Relaxed crystal structures

ZrNCl (P-3m1), relaxed in r2SCAN+D4:
{"group": "P-3m1", "cell": {"a": 3.606, "c": 9.854}, "sites": [["Zr", "2d", "1/3", "2/3", 0.1328], ["N", "2d", "1/3", "2/3", 0.9131], ["Cl", "2c", 0, 0, 0.3157]]}

ZrNCl (P-3m1), relaxed in r2SCAN+D4:
{"group": "P-3m1", "cell": {"a": 3.628, "c": 10.488}, "sites": [["Zr", "2d", "1/3", "2/3", 0.1294], ["N", "2d", "1/3", "2/3", 0.9045], ["Cl", "2d", "1/3", "2/3", 0.3524]]}

ZnZrN2 (P3m1), relaxed in r2SCAN+D4:
{"group": "P3m1", "cell": {"a": 3.271, "c": 5.258}, "sites": [["Zr", "1a", 0, 0, 0], ["N", "1b", "1/3", "2/3", 0.2584], ["Zn", "1c", "2/3", "1/3", 0.448], ["N", "1c", "2/3", "1/3", 0.8147]]}
